Relaxed structures: Ni(001) on TaN-ended TaN(10−11) (tungsten carbide structure)

The metal film is strained to fit the substrate, and the learned potential PET-MAD placed it. DFT then relaxed the substrate's upper half and the film's two nearest planes, with the rest of the film rigid.

The strained film alone (60 Ni atoms), relaxed in r2SCAN+rVV10:
60
Lattice="7.172 2.7372 0 -4.1788 10.949 0 0 0 25.9318" pbc="T T F"
Ni 1.003 1.845 15.597
Ni 3.393 2.758 15.597
Ni 5.784 3.67 15.597
Ni 0.167 4.035 15.597
Ni 2.558 4.947 15.597
Ni 4.948 5.86 15.597
Ni -0.669 6.225 15.597
Ni 1.722 7.137 15.597
Ni 4.113 8.05 15.597
Ni -1.504 8.415 15.597
Ni 0.886 9.327 15.597
Ni 3.277 10.239 15.597
Ni -2.34 10.604 15.597
Ni 0.05 11.517 15.597
Ni 2.441 12.429 15.597
Ni 0.225 0.294 17.263
Ni 2.616 1.206 17.263
Ni 5.007 2.119 17.263
Ni -0.61 2.484 17.263
Ni 1.78 3.396 17.263
Ni 4.171 4.308 17.263
Ni -1.446 4.673 17.263
Ni 0.945 5.586 17.263
Ni 3.335 6.498 17.263
Ni -2.282 6.863 17.263
Ni 0.109 7.776 17.263
Ni 2.499 8.688 17.263
Ni -3.118 9.053 17.263
Ni -0.727 9.965 17.263
Ni 1.664 10.878 17.263
Ni 1.002 1.844 19.019
Ni 3.393 2.757 19.019
Ni 5.784 3.669 19.019
Ni 0.166 4.034 19.019
Ni 2.557 4.946 19.019
Ni 4.948 5.859 19.019
Ni -0.669 6.224 19.019
Ni 1.721 7.136 19.019
Ni 4.112 8.049 19.019
Ni -1.505 8.414 19.019
Ni 0.886 9.326 19.019
Ni 3.276 10.238 19.019
Ni -2.341 10.603 19.019
Ni 0.05 11.516 19.019
Ni 2.44 12.428 19.019
Ni 0.225 0.293 20.752
Ni 2.615 1.206 20.752
Ni 5.006 2.118 20.752
Ni -0.611 2.483 20.752
Ni 1.78 3.395 20.752
Ni 4.17 4.308 20.752
Ni -1.447 4.673 20.752
Ni 0.944 5.585 20.752
Ni 3.335 6.497 20.752
Ni -2.283 6.863 20.752
Ni 0.108 7.775 20.752
Ni 2.499 8.687 20.752
Ni -3.118 9.052 20.752
Ni -0.728 9.965 20.752
Ni 1.663 10.877 20.752

The substrate's slab alone (40 N and 40 Ta atoms), relaxed in r2SCAN+rVV10:
80
Lattice="7.172 2.7372 0 -4.1788 10.949 0 0 0 25.9318" pbc="T T F"
Ta 2.231 0.85 5.5
Ta 1.186 3.588 5.5
Ta 5.294 3.588 5.5
Ta 0.141 6.325 5.5
Ta 4.25 6.325 5.5
Ta -0.903 9.062 5.5
Ta 3.205 9.062 5.5
Ta 2.16 11.799 5.5
N 0.232 0.087 5.837
N -0.813 2.825 5.837
N 3.295 2.825 5.837
N -1.858 5.562 5.837
N 2.251 5.562 5.837
N -2.902 8.299 5.837
N 1.206 8.299 5.837
N 0.161 11.036 5.837
Ta 0.146 1.623 7.373
Ta 4.254 1.623 7.373
Ta -0.899 4.36 7.373
Ta 3.21 4.36 7.373
Ta -1.943 7.097 7.373
Ta 2.165 7.097 7.373
Ta -2.988 9.835 7.373
Ta 1.12 9.835 7.373
N 2.211 0.843 7.665
N 1.166 3.58 7.665
N 5.274 3.58 7.665
N 0.121 6.318 7.665
N 4.23 6.318 7.665
N -0.923 9.055 7.665
N 3.185 9.055 7.665
N 2.14 11.792 7.665
Ta 2.16 2.392 9.279
Ta 6.268 2.392 9.279
Ta 1.115 5.13 9.279
Ta 5.223 5.13 9.279
Ta 0.071 7.867 9.279
Ta 4.179 7.867 9.279
Ta -0.974 10.604 9.279
Ta 3.134 10.604 9.279
N 0.101 1.607 9.587
N 4.21 1.607 9.587
N -0.943 4.344 9.588
N 3.165 4.344 9.587
N -1.988 7.08 9.587
N 2.12 7.081 9.587
N -3.033 9.819 9.587
N 1.075 9.819 9.587
Ta 1.104 0.422 11.194
Ta 0.06 3.16 11.194
Ta 4.169 3.159 11.192
Ta -0.984 5.894 11.193
Ta 3.124 5.895 11.193
Ta -2.029 8.634 11.193
Ta 2.08 8.634 11.192
Ta 1.034 11.371 11.192
N 2.119 2.377 11.497
N 6.229 2.376 11.498
N 1.075 5.115 11.498
N 5.183 5.114 11.498
N 0.03 7.851 11.498
N 4.139 7.851 11.498
N -1.014 10.589 11.498
N 3.094 10.589 11.498
Ta 3.189 1.22 13.073
Ta 2.15 3.954 13.072
Ta 6.258 3.959 13.069
Ta 1.107 6.694 13.072
Ta 5.204 6.688 13.075
Ta 0.061 9.431 13.071
Ta 4.173 9.433 13.069
Ta 3.121 12.166 13.074
N 0.957 0.365 13.322
N -0.088 3.105 13.32
N 4.029 3.107 13.316
N -1.13 5.832 13.319
N 2.984 5.84 13.32
N -2.174 8.583 13.318
N 1.941 8.579 13.314
N 0.89 11.32 13.318
